Relaxed crystal structures

Na2MgPb (P63/mmc), relaxed in PBE:
{"group": "P6_3/mmc", "cell": {"a": 5.157, "c": 10.237}, "sites": [["Na", "4f", "1/3", "2/3", 0.5797], ["Mg", "2b", 0, 0, 0.25], ["Pb", "2c", "1/3", "2/3", 0.25]]}

NaMgBi (P4/nmm), relaxed in PBE:
{"group": "P4/nmm", "origin": 2, "cell": {"a": 4.737, "c": 7.902}, "sites": [["Na", "2c", 0.25, 0.25, 0.6486], ["Mg", "2a", 0.75, 0.25, 0], ["Bi", "2c", 0.25, 0.25, 0.233]]}

NaMgBi (Pnma), relaxed in PBE:
{"group": "Pnma", "cell": {"a": 8.151, "b": 4.796, "c": 8.817}, "sites": [["Na", "4c", 0.0209, 0.25, 0.6709], ["Mg", "4c", 0.1399, 0.25, 0.0654], ["Bi", "4c", 0.2749, 0.25, 0.3825]]}

BaMgSn (P4/nmm), relaxed in PBE:
{"group": "P4/nmm", "origin": 2, "cell": {"a": 4.951, "c": 8.209}, "sites": [["Ba", "2c", 0.25, 0.25, 0.6705], ["Mg", "2a", 0.75, 0.25, 0], ["Sn", "2c", 0.25, 0.25, 0.2137]]}
